Relaxed crystal structures

KLi2CuO2 (I4mm), relaxed in r2SCAN:
{"group": "I4mm", "cell": {"a": 3.829, "c": 10.642}, "sites": [["Cu", "2a", 0, 0, 0], ["O", "2a", 0, 0, 0.173], ["O", "2a", 0, 0, 0.8325], ["K", "2a", 0, 0, 0.5871], ["Li", "4b", 0, 0.5, 0.2801]]}

KLi2CuO2 (C2/m), relaxed in r2SCAN:
{"group": "C2/m", "cell": {"a": 9.286, "b": 3.524, "c": 5.569, "beta": 88.82}, "sites": [["Cu", "2a", 0, 0, 0], ["K", "2d", 0, 0.5, 0.5], ["O", "4i", 0.1584, 0, 0.1794], ["Li", "4i", 0.2848, 0, 0.8857]]}

Li3CuO2 (P42/mnm), relaxed in r2SCAN:
{"group": "P4_2/mnm", "cell": {"a": 4.931, "c": 5.228}, "sites": [["Cu", "2a", 0, 0, 0], ["Li", "2b", 0, 0, 0.5], ["Li", "4d", 0, 0.5, 0.25], ["O", "4f", 0.2531, 0.2531, 0]]}

K3Cu3Si2O7 (R32), relaxed in r2SCAN:
{"group": "R32", "cell": {"a": 9.826, "c": 8.393}, "sites": [["K", "9d", 0.2694, 0, 0], ["Cu", "9d", 0.6044, 0, 0], ["Si", "6c", 0, 0, 0.2022], ["O", "3a", 0, 0, 0], ["O", "18f", 0.0403, 0.8657, 0.747]]}
